Relaxed structures from a DFT study of interstitial H next to interstitial H in Si (Fd-3m)

They can include metastable forms and reference structures, such as a clean host or a free molecule. Learned potentials proposed many of the starting structures, and made any amorphous part.

A periodic cell (H2Si256), relaxed in HSE06:
258
Lattice="-10.8781 10.8781 10.8781 10.8781 -10.8781 10.8781 10.8781 10.8781 -10.8781" pbc="T T T"
Si 9.517 9.518 -9.518
Si 10.877 8.158 -8.159
Si 8.158 10.876 -8.157
Si 9.518 6.799 -6.798
Si 6.798 9.517 -6.798
Si 12.236 9.518 -6.8
Si 9.518 12.235 -6.796
Si 6.799 14.955 -6.796
Si 5.438 5.44 -5.437
Si 10.877 5.439 -5.439
Si 8.158 8.158 -5.438
Si 13.595 8.157 -5.441
Si 5.439 10.878 -5.439
Si 10.878 10.876 -5.437
Si 8.158 13.596 -5.437
Si 4.079 4.078 -4.079
Si 9.518 4.08 -4.078
Si 6.798 6.799 -4.078
Si 12.237 6.798 -4.079
Si 4.079 9.518 -4.079
Si 9.518 9.517 -4.078
Si 6.798 12.237 -4.078
Si 4.081 14.96 -4.079
Si 5.439 2.719 -2.719
Si 10.877 2.719 -2.719
Si 2.721 5.436 -2.718
Si 8.158 5.44 -2.719
Si 13.595 5.436 -2.72
Si 5.438 8.158 -2.719
Si 10.878 8.158 -2.719
Si 2.721 10.88 -2.72
Si 8.158 10.877 -2.719
Si 5.439 13.598 -2.719
Si 2.72 16.318 -2.72
Si 9.517 1.36 -1.36
Si 1.365 4.072 -1.359
Si 6.798 4.08 -1.36
Si 12.236 4.078 -1.36
Si 17.675 4.07 -1.358
Si 4.079 6.798 -1.359
Si 9.518 6.799 -1.36
Si 14.951 6.795 -1.356
Si 1.364 9.522 -1.356
Si 6.798 9.517 -1.36
Si 4.079 12.239 -1.36
Si 1.361 14.959 -1.36
Si 0 -0.001 0.001
Si 5.44 -0.002 0
Si 10.878 0 -0.001
Si 16.318 0 -0.001
Si 2.723 2.715 0.001
Si 8.158 2.721 -0.001
Si 13.598 2.72 0
Si 19.037 2.715 0.003
Si 0.017 5.422 0.017
Si 5.439 5.439 0.001
Si 10.878 5.44 -0.001
Si 2.721 8.157 0.003
Si 8.158 8.158 0
Si 5.438 10.876 -0.001
Si 2.718 13.597 0
Si 8.158 13.596 -0.001
Si 5.438 16.316 -0.001
Si 2.718 19.036 -0.001
Si 9.518 -1.359 1.358
Si 1.36 1.358 1.361
Si 6.799 1.361 1.358
Si 12.238 1.36 1.359
Si 17.677 1.358 1.362
Si -1.36 4.072 1.367
Si 4.08 4.078 1.361
Si 9.518 4.082 1.357
Si 14.958 4.08 1.359
Si 1.365 6.798 1.367
Si 6.798 6.799 1.359
Si 12.236 6.799 1.361
Si -1.359 9.519 1.369
Si 4.079 9.518 1.361
Si 9.518 9.517 1.359
Si 1.358 12.237 1.359
Si 6.798 12.235 1.357
Si -1.361 14.959 1.362
Si 4.078 14.956 1.359
Si 1.356 17.677 1.357
Si 16.317 -2.72 2.719
Si 2.72 -0.001 2.72
Si 8.159 0.002 2.716
Si 13.601 0.001 2.715
Si 0 2.715 2.724
Si 5.439 2.719 2.72
Si 10.878 2.724 2.715
Si 16.317 2.719 2.72
Si -2.719 5.436 2.724
Si 2.723 5.438 2.725
Si 8.158 5.44 2.718
Si 13.598 5.439 2.719
Si 0.002 8.157 2.724
Si 5.439 8.158 2.72
Si 10.877 8.159 2.72
Si -2.721 10.88 2.724
Si 2.718 10.877 2.719
Si 8.158 10.876 2.718
Si -0.002 13.597 2.72
Si 5.437 13.593 2.715
Si -2.721 16.318 2.721
Si 2.714 16.316 2.715
Si 14.957 -4.079 4.079
Si 6.797 -1.359 4.07
Si 12.243 -1.359 4.072
Si 4.08 1.359 4.08
Si 9.518 1.366 4.073
Si 14.958 1.36 4.079
Si 1.36 4.078 4.081
Si 6.799 4.081 4.078
Si 12.238 4.08 4.079
Si -1.36 6.798 4.081
Si 4.081 6.799 4.082
Si 9.517 6.799 4.079
Si 14.955 6.799 4.082
Si -4.081 9.519 4.081
Si 1.361 9.518 4.082
Si 6.798 9.518 4.08
Si 12.234 9.518 4.082
Si -1.361 12.239 4.082
Si 4.078 12.236 4.079
Si 9.517 12.236 4.078
Si -4.08 14.96 4.083
Si 1.358 14.956 4.079
Si 6.798 14.95 4.073
Si 4.072 17.676 4.072
Si 10.874 -5.44 5.439
Si 8.158 -2.72 5.42
Si 13.599 -2.719 5.437
Si 5.442 0 5.439
Si 10.895 0.017 5.423
Si 2.72 2.719 5.44
Si 8.159 2.723 5.437
Si 13.601 2.724 5.438
Si -5.438 5.44 5.439
Si 0 5.438 5.441
Si 5.44 5.439 5.441
Si 10.878 5.44 5.439
Si -2.72 8.158 5.44
Si 2.72 8.158 5.441
Si 8.158 8.158 5.439
Si -5.44 10.878 5.441
Si -0.002 10.876 5.439
Si 5.438 10.877 5.439
Si 10.876 10.878 5.441
Si -2.721 13.599 5.441
Si 2.714 13.593 5.438
Si 8.157 13.594 5.437
Si 5.421 16.3 5.422
Si 6.782 -4.105 6.774
Si 12.242 -4.083 6.795
Si 4.073 -1.356 6.795
Si 9.534 -1.335 6.774
Si 1.358 1.361 6.799
Si 6.797 1.369 6.798
Si 12.243 1.367 6.798
Si -1.361 4.079 6.8
Si 4.077 4.081 6.799
Si 9.518 4.081 6.798
Si -4.079 6.799 6.799
Si 1.359 6.799 6.8
Si 6.799 6.799 6.8
Si 12.237 6.799 6.8
Si -6.799 9.517 6.8
Si -1.361 9.518 6.799
Si 4.079 9.518 6.8
Si 9.517 9.518 6.8
Si -4.08 12.238 6.8
Si 1.356 12.235 6.799
Si 6.797 12.236 6.798
Si 4.072 14.95 6.798
Si 8.158 -5.458 8.159
Si 5.42 -2.72 8.159
H 7.775 -2.721 8.16
H 8.54 -2.72 8.159
Si 10.895 -2.72 8.159
Si 2.717 0.002 8.16
Si 8.158 0.019 8.159
Si -0.001 2.72 8.159
Si 5.435 2.723 8.16
Si 10.88 2.723 8.158
Si -2.72 5.439 8.159
Si 2.718 5.44 8.159
Si 8.158 5.439 8.159
Si -5.439 8.158 8.159
Si -0.002 8.158 8.159
Si 5.439 8.158 8.159
Si 10.876 8.158 8.159
Si -8.158 10.876 8.159
Si -2.72 10.878 8.159
Si 2.718 10.876 8.159
Si 8.158 10.878 8.159
Si 5.435 13.593 8.158
Si 9.518 -9.52 9.519
Si 9.534 -4.105 9.544
Si 1.359 -1.36 9.519
Si 6.782 -1.335 9.544
Si -1.361 1.359 9.518
Si 4.072 1.367 9.519
Si 9.519 1.369 9.52
Si -4.08 4.079 9.518
Si 1.356 4.082 9.519
Si 6.797 4.081 9.519
Si -6.799 6.799 9.518
Si -1.361 6.799 9.519
Si 4.079 6.799 9.518
Si 9.517 6.799 9.518
Si -9.52 9.518 9.518
Si -4.079 9.518 9.519
Si 1.359 9.517 9.518
Si 6.799 9.518 9.518
Si -6.797 12.235 9.519
Si 4.077 12.235 9.518
Si 5.442 -5.44 10.879
Si 2.717 -2.719 10.881
Si 8.158 -2.72 10.898
Si -0.001 0 10.879
Si 5.421 0.017 10.895
Si 10.874 0 10.879
Si 2.714 2.724 10.879
Si 8.157 2.723 10.881
Si -0.002 5.44 10.878
Si 5.438 5.44 10.879
Si 10.876 5.439 10.877
Si -2.72 8.158 10.878
Si 2.72 8.159 10.877
Si 8.158 8.158 10.878
Si 6.797 -4.081 12.247
Si 4.072 -1.359 12.245
Si 1.358 1.36 12.239
Si 6.798 1.366 12.245
Si -1.361 4.077 12.236
Si 4.078 4.08 12.239
Si -4.081 6.798 12.237
Si 1.361 6.799 12.236
Si 6.798 6.799 12.238
Si -6.801 9.518 12.236
Si 4.081 9.518 12.235
Si 5.435 -2.719 13.602
Si 2.714 0.001 13.603
Si -0.002 2.72 13.598
Si 5.437 2.724 13.602
Si -2.721 5.436 13.594
Si 2.718 5.439 13.598
Si -5.443 8.157 13.594
Si 0.002 8.159 13.594
Si -1.359 6.797 14.948
Si 4.078 1.36 14.959
Si 1.358 4.08 14.958
Si 2.718 -2.719 16.319
Si 2.718 2.72 16.318
Si 1.361 1.357 17.678
Si -1.359 4.07 17.676
Si 0.002 2.715 19.038

A periodic cell (H2Si256), relaxed in DD-r2SCAN (8.5% exact exchange):
258
Lattice="-10.8755 10.8755 10.8755 10.8755 -10.8755 10.8755 10.8755 10.8755 -10.8755" pbc="T T T"
Si 9.515 9.516 -9.515
Si 10.874 8.156 -8.157
Si 8.156 10.874 -8.154
Si 9.515 6.798 -6.796
Si 6.796 9.515 -6.796
Si 12.233 9.516 -6.798
Si 9.515 12.232 -6.794
Si 6.797 14.952 -6.794
Si 5.436 5.439 -5.436
Si 10.874 5.438 -5.437
Si 8.155 8.157 -5.436
Si 13.592 8.156 -5.439
Si 5.437 10.876 -5.437
Si 10.875 10.874 -5.436
Si 8.156 13.593 -5.436
Si 4.078 4.077 -4.078
Si 9.515 4.079 -4.077
Si 6.796 6.798 -4.077
Si 12.234 6.797 -4.078
Si 4.077 9.516 -4.078
Si 9.515 9.515 -4.077
Si 6.796 12.234 -4.077
Si 4.08 14.957 -4.078
Si 5.437 2.718 -2.718
Si 10.874 2.718 -2.719
Si 2.719 5.435 -2.717
Si 8.155 5.439 -2.718
Si 13.591 5.435 -2.719
Si 5.436 8.157 -2.718
Si 10.875 8.157 -2.718
Si 2.719 10.878 -2.719
Si 8.155 10.874 -2.718
Si 5.437 13.595 -2.719
Si 2.719 16.315 -2.719
Si 9.514 1.36 -1.359
Si 14.951 1.357 -1.359
Si 20.391 1.358 -1.358
Si 1.365 4.071 -1.358
Si 6.796 4.079 -1.36
Si 12.233 4.077 -1.359
Si 17.67 4.068 -1.357
Si 4.077 6.797 -1.359
Si 9.515 6.798 -1.36
Si 14.948 6.794 -1.355
Si 1.363 9.52 -1.355
Si 6.796 9.515 -1.36
Si 4.078 12.236 -1.359
Si 1.36 14.956 -1.359
Si -0.001 -0.001 0.001
Si 5.438 -0.001 0
Si 10.875 0.001 -0.001
Si 16.314 0 -0.001
Si 2.722 2.714 0.002
Si 8.156 2.72 -0.001
Si 13.594 2.719 0
Si 19.032 2.715 0.003
Si 0.016 5.42 0.018
Si 5.437 5.438 0.001
Si 10.875 5.439 -0.001
Si 2.719 8.156 0.003
Si 8.155 8.157 0
Si 5.436 10.874 -0.001
Si 2.717 13.594 0
Si 8.155 13.593 -0.001
Si 5.436 16.312 -0.001
Si 2.716 19.032 -0.001
Si 4.075 -1.36 1.358
Si 9.516 -1.359 1.358
Si 1.359 1.358 1.361
Si 6.797 1.361 1.358
Si 12.234 1.36 1.359
Si 17.672 1.357 1.362
Si -1.36 4.071 1.367
Si 4.078 4.078 1.361
Si 9.515 4.081 1.357
Si 14.954 4.079 1.359
Si 1.365 6.796 1.367
Si 6.796 6.798 1.359
Si 12.233 6.797 1.361
Si -1.359 9.518 1.37
Si 4.078 9.516 1.361
Si 9.515 9.515 1.359
Si 1.357 12.234 1.359
Si 6.796 12.232 1.357
Si -1.361 14.956 1.362
Si 4.076 14.953 1.359
Si 1.356 17.673 1.357
Si 16.313 -2.719 2.719
Si 2.719 -0.001 2.72
Si 8.157 0.003 2.715
Si 13.598 0.001 2.715
Si 0 2.714 2.724
Si 5.438 2.719 2.72
Si 10.875 2.723 2.715
Si 16.313 2.719 2.719
Si -2.719 5.435 2.724
Si 2.722 5.437 2.724
Si 8.156 5.439 2.718
Si 13.594 5.438 2.719
Si 0.002 8.156 2.724
Si 5.437 8.156 2.72
Si 10.874 8.157 2.72
Si -2.721 10.878 2.723
Si 2.717 10.875 2.719
Si 8.155 10.874 2.718
Si -0.002 13.594 2.719
Si 5.436 13.59 2.715
Si -2.72 16.315 2.721
Si 2.713 16.312 2.715
Si 14.953 -4.078 4.078
Si 6.795 -1.358 4.069
Si 12.24 -1.359 4.072
Si 4.079 1.359 4.079
Si 9.515 1.366 4.072
Si 14.954 1.36 4.078
Si 1.359 4.077 4.08
Si 6.797 4.08 4.077
Si 12.234 4.08 4.078
Si -1.36 6.796 4.081
Si 4.08 6.797 4.082
Si 9.514 6.798 4.079
Si 14.951 6.797 4.081
Si -4.08 9.517 4.081
Si 1.36 9.516 4.081
Si 6.796 9.516 4.079
Si 12.231 9.516 4.082
Si -1.361 12.237 4.081
Si 4.076 12.234 4.078
Si 9.514 12.233 4.077
Si 6.796 14.947 4.072
Si -4.08 14.957 4.082
Si 1.357 14.953 4.078
Si 4.071 17.672 4.071
Si 10.871 -5.438 5.438
Si 8.155 -2.719 5.417
Si 13.595 -2.718 5.436
Si 5.44 0 5.438
Si 10.892 0.017 5.421
Si 2.719 2.718 5.439
Si 8.157 2.723 5.435
Si 13.598 2.724 5.437
Si -5.437 5.439 5.438
Si -0.001 5.437 5.439
Si 5.438 5.438 5.44
Si 10.875 5.439 5.437
Si -2.72 8.157 5.439
Si 2.719 8.156 5.44
Si 8.155 8.157 5.438
Si -5.44 10.876 5.439
Si -0.003 10.874 5.438
Si 5.436 10.874 5.437
Si 10.873 10.875 5.44
Si -2.72 13.596 5.44
Si 2.713 13.59 5.437
Si 8.154 13.59 5.435
Si 5.419 16.296 5.421
Si 6.78 -4.105 6.772
Si 12.239 -4.082 6.794
Si 4.072 -1.356 6.794
Si 9.531 -1.333 6.772
Si 1.358 1.36 6.798
Si 6.795 1.369 6.796
Si 12.24 1.367 6.797
Si -1.361 4.078 6.798
Si 4.075 4.081 6.798
Si 9.516 4.08 6.797
Si -4.079 6.798 6.798
Si 1.358 6.798 6.798
Si 6.797 6.797 6.798
Si 12.233 6.798 6.798
Si -6.798 9.515 6.798
Si -1.361 9.516 6.798
Si 4.078 9.516 6.798
Si 9.514 9.516 6.798
Si -4.079 12.235 6.798
Si 1.355 12.232 6.798
Si 6.795 12.233 6.797
Si 4.071 14.946 6.797
Si 8.155 -5.46 8.157
Si 5.419 -2.719 8.157
H 7.775 -2.717 8.155
H 8.535 -2.72 8.159
Si 10.892 -2.719 8.157
Si 2.716 0.002 8.158
Si 8.155 0.022 8.157
Si -0.002 2.719 8.157
Si 5.434 2.723 8.158
Si 10.877 2.723 8.156
Si -2.72 5.438 8.157
Si 2.716 5.439 8.157
Si 8.155 5.438 8.157
Si -5.438 8.157 8.157
Si -0.002 8.157 8.157
Si 5.437 8.157 8.157
Si 10.873 8.157 8.157
Si -8.157 10.874 8.157
Si -2.72 10.875 8.157
Si 2.716 10.874 8.157
Si 8.155 10.875 8.157
Si 5.433 13.59 8.156
Si 9.531 -4.105 9.543
Si 1.358 -1.359 9.517
Si 6.78 -1.333 9.543
Si -1.361 1.358 9.516
Si 4.071 1.367 9.517
Si 9.516 1.37 9.518
Si -4.079 4.078 9.516
Si 1.355 4.081 9.516
Si 6.795 4.08 9.517
Si -6.798 6.798 9.516
Si -1.361 6.798 9.516
Si 4.078 6.798 9.516
Si 9.514 6.797 9.516
Si -9.518 9.516 9.516
Si -4.079 9.516 9.516
Si 1.358 9.515 9.516
Si 6.797 9.516 9.516
Si -6.796 12.232 9.517
Si 5.44 -5.438 10.876
Si 2.716 -2.718 10.878
Si 8.155 -2.719 10.898
Si -0.001 0 10.876
Si 5.419 0.017 10.893
Si 10.871 0 10.876
Si 2.713 2.723 10.877
Si 8.154 2.723 10.879
Si -0.003 5.439 10.876
Si 5.436 5.439 10.877
Si 10.873 5.438 10.875
Si -2.72 8.157 10.876
Si 2.719 8.157 10.874
Si 8.155 8.157 10.876
Si 6.794 -4.08 12.246
Si 4.071 -1.359 12.243
Si 1.357 1.36 12.236
Si 6.796 1.366 12.242
Si -1.361 4.076 12.233
Si 4.076 4.08 12.236
Si -4.08 6.796 12.234
Si 1.36 6.797 12.233
Si 6.796 6.798 12.236
Si 4.08 9.516 12.233
Si 5.433 -2.718 13.599
Si 2.713 0.001 13.6
Si -0.002 2.719 13.595
Si 5.436 2.723 13.599
Si -2.721 5.435 13.591
Si 2.717 5.438 13.595
Si -5.442 8.156 13.591
Si 0.002 8.157 13.591
Si -1.359 6.796 14.944
Si 4.076 1.36 14.956
Si 1.357 4.079 14.955
Si 2.716 -2.718 16.315
Si 2.717 2.719 16.314
Si 1.36 1.357 17.673
Si -1.359 4.068 17.672
Si 0.002 2.715 19.033

A periodic cell (H2Si256), relaxed in r2SCAN:
258
Lattice="-10.8885 10.8885 10.8885 10.8885 -10.8885 10.8885 10.8885 10.8885 -10.8885" pbc="T T T"
Si 9.526 9.527 -9.527
Si 10.887 8.166 -8.166
Si 8.165 10.887 -8.164
Si 9.526 6.806 -6.804
Si 6.804 9.527 -6.804
Si 12.248 9.527 -6.806
Si 9.526 12.246 -6.802
Si 6.805 14.97 -6.802
Si 5.442 5.446 -5.442
Si 10.887 5.444 -5.444
Si 8.165 8.166 -5.443
Si 13.608 8.165 -5.446
Si 5.443 10.889 -5.444
Si 10.888 10.887 -5.442
Si 8.165 13.609 -5.442
Si 4.083 4.082 -4.082
Si 9.526 4.084 -4.082
Si 6.804 6.806 -4.082
Si 12.248 6.805 -4.083
Si 4.082 9.528 -4.083
Si 9.526 9.527 -4.082
Si 6.804 12.249 -4.082
Si 4.085 14.974 -4.083
Si 5.444 2.722 -2.721
Si 10.887 2.722 -2.722
Si 2.722 5.442 -2.721
Si 8.165 5.445 -2.722
Si 13.608 5.442 -2.722
Si 5.442 8.166 -2.722
Si 10.888 8.166 -2.722
Si 2.722 10.891 -2.723
Si 8.165 10.887 -2.722
Si 5.444 13.611 -2.722
Si 2.722 16.334 -2.722
Si 9.526 1.361 -1.361
Si 14.969 1.359 -1.361
Si 20.416 1.359 -1.36
Si 1.366 4.076 -1.36
Si 6.804 4.084 -1.361
Si 12.248 4.082 -1.361
Si 17.691 4.073 -1.359
Si 4.082 6.805 -1.36
Si 9.527 6.806 -1.361
Si 14.966 6.802 -1.357
Si 1.365 9.531 -1.357
Si 6.804 9.527 -1.361
Si 4.083 12.251 -1.361
Si 1.362 14.974 -1.361
Si 1.359 20.415 -1.361
Si -0.001 -0.001 0.001
Si 5.445 -0.001 0
Si 10.888 0.001 -0.001
Si 16.333 0 -0.001
Si 2.725 2.717 0.002
Si 8.165 2.724 -0.001
Si 13.61 2.723 0
Si 19.055 2.718 0.004
Si 0.016 5.427 0.018
Si 5.443 5.444 0.001
Si 10.888 5.446 -0.001
Si 2.722 8.165 0.003
Si 8.165 8.166 0
Si 5.442 10.887 -0.001
Si 2.72 13.61 0
Si 8.165 13.609 -0.001
Si 5.442 16.332 -0.001
Si 2.72 19.054 -0.001
Si 4.08 -1.361 1.359
Si 9.527 -1.36 1.36
Si 1.361 1.36 1.362
Si 6.805 1.363 1.359
Si 12.249 1.362 1.36
Si 17.693 1.359 1.364
Si -1.362 4.076 1.368
Si 4.083 4.083 1.362
Si 9.526 4.086 1.359
Si 14.972 4.084 1.361
Si 1.366 6.805 1.369
Si 6.804 6.806 1.361
Si 12.248 6.806 1.363
Si -1.361 9.529 1.372
Si 4.083 9.527 1.363
Si 9.526 9.527 1.361
Si 1.358 12.249 1.361
Si 6.804 12.246 1.358
Si -1.363 14.974 1.364
Si 4.081 14.971 1.36
Si 1.357 17.694 1.359
Si 16.332 -2.722 2.722
Si 2.722 -0.001 2.723
Si 8.166 0.003 2.718
Si 13.614 0.001 2.718
Si 0 2.718 2.727
Si 5.444 2.722 2.723
Si 10.888 2.727 2.718
Si 16.333 2.722 2.722
Si -2.722 5.441 2.727
Si 2.726 5.443 2.727
Si 8.165 5.446 2.721
Si 13.61 5.445 2.722
Si 0.002 8.165 2.727
Si 5.444 8.166 2.723
Si 10.887 8.167 2.723
Si -2.724 10.892 2.727
Si 2.72 10.888 2.722
Si 8.165 10.887 2.721
Si -0.002 13.61 2.722
Si 5.442 13.606 2.718
Si -2.724 16.334 2.724
Si 2.716 16.332 2.718
Si 14.971 -4.083 4.083
Si 6.803 -1.36 4.073
Si 12.255 -1.36 4.076
Si 4.083 1.36 4.084
Si 9.527 1.368 4.077
Si 14.972 1.362 4.083
Si 1.361 4.082 4.085
Si 6.805 4.085 4.082
Si 12.249 4.084 4.083
Si -1.361 6.804 4.086
Si 4.085 6.805 4.086
Si 9.526 6.806 4.083
Si 14.969 6.806 4.086
Si -4.085 9.528 4.086
Si 1.362 9.527 4.086
Si 6.804 9.527 4.083
Si 12.246 9.527 4.086
Si 4.081 12.248 4.083
Si 9.526 12.247 4.082
Si -1.363 12.252 4.086
Si -4.084 14.975 4.087
Si 1.359 14.971 4.083
Si 6.804 14.965 4.077
Si 4.076 17.693 4.076
Si 10.884 -5.445 5.444
Si 8.165 -2.722 5.422
Si 13.611 -2.721 5.442
Si 5.447 0 5.444
Si 10.905 0.017 5.428
Si 2.722 2.721 5.445
Si 8.166 2.726 5.442
Si 13.614 2.727 5.444
Si -5.444 5.446 5.445
Si -0.001 5.443 5.446
Si 5.445 5.444 5.446
Si 10.888 5.446 5.444
Si -2.723 8.166 5.445
Si 2.722 8.166 5.446
Si 8.165 8.166 5.445
Si -5.446 10.889 5.446
Si -0.003 10.887 5.445
Si 5.442 10.887 5.444
Si 10.886 10.888 5.446
Si -2.724 13.612 5.446
Si 2.716 13.606 5.444
Si 8.164 13.606 5.442
Si 5.425 16.315 5.428
Si 6.788 -4.109 6.78
Si 12.253 -4.087 6.802
Si 4.077 -1.358 6.802
Si 9.542 -1.335 6.78
Si 1.359 1.362 6.806
Si 6.803 1.371 6.804
Si 12.255 1.368 6.805
Si -1.362 4.083 6.806
Si 4.08 4.085 6.806
Si 9.527 4.085 6.805
Si -4.083 6.806 6.806
Si 1.359 6.806 6.806
Si 6.805 6.805 6.806
Si 12.248 6.806 6.806
Si -6.806 9.527 6.806
Si -1.363 9.527 6.806
Si 4.083 9.527 6.806
Si 9.525 9.527 6.806
Si -4.084 12.25 6.806
Si 1.357 12.247 6.806
Si 6.803 12.248 6.805
Si 4.076 14.964 6.805
Si 8.165 -5.467 8.167
Si 5.426 -2.722 8.167
H 7.783 -2.721 8.165
H 8.547 -2.724 8.169
Si 10.905 -2.722 8.167
Si 2.719 0.002 8.168
Si 8.165 0.022 8.167
Si -0.002 2.722 8.167
Si 5.44 2.726 8.168
Si 10.89 2.727 8.166
Si -2.723 5.444 8.167
Si 2.72 5.446 8.167
Si 8.165 5.445 8.167
Si -5.444 8.166 8.167
Si -0.002 8.166 8.167
Si 5.444 8.166 8.167
Si 10.886 8.166 8.167
Si -8.166 10.887 8.167
Si -2.723 10.888 8.167
Si 2.72 10.887 8.166
Si 8.165 10.888 8.167
Si 5.44 13.606 8.166
Si 1.36 -1.361 9.528
Si -1.362 1.36 9.527
Si 4.076 1.368 9.529
Si 9.528 1.371 9.529
Si -4.084 4.083 9.527
Si 1.357 4.086 9.528
Si 6.803 4.085 9.529
Si -6.806 6.806 9.527
Si -1.363 6.806 9.528
Si 4.083 6.806 9.527
Si 9.525 6.805 9.528
Si -4.084 9.527 9.528
Si 1.359 9.527 9.527
Si 6.805 9.527 9.528
Si -6.804 12.247 9.528
Si 9.542 -4.109 9.554
Si 6.788 -1.335 9.554
Si 5.447 -5.445 10.889
Si 2.719 -2.721 10.891
Si 8.165 -2.722 10.912
Si -0.001 0 10.889
Si 5.425 0.017 10.906
Si 10.884 0 10.889
Si 2.716 2.727 10.89
Si 8.164 2.726 10.892
Si -0.003 5.445 10.889
Si 5.442 5.446 10.89
Si 10.886 5.444 10.888
Si -2.723 8.166 10.889
Si 2.722 8.167 10.887
Si 8.165 8.166 10.889
Si -1.363 4.081 12.248
Si -4.085 6.804 12.248
Si 1.362 6.805 12.248
Si 4.085 9.527 12.247
Si 6.802 -4.085 12.26
Si 4.076 -1.36 12.257
Si 1.359 1.362 12.251
Si 6.804 1.368 12.257
Si 4.081 4.084 12.251
Si 6.804 6.806 12.25
Si 5.44 -2.721 13.616
Si 2.716 0.001 13.616
Si -0.002 2.722 13.611
Si 5.442 2.727 13.616
Si -2.724 5.441 13.607
Si 2.72 5.445 13.612
Si -5.449 8.165 13.607
Si 0.002 8.167 13.607
Si 4.081 1.362 14.973
Si 1.358 4.084 14.973
Si -1.361 6.804 14.962
Si 2.72 -2.722 16.335
Si 2.72 2.723 16.334
Si 1.362 1.359 17.695
Si -1.361 4.073 17.693
Si 0.002 2.718 19.056
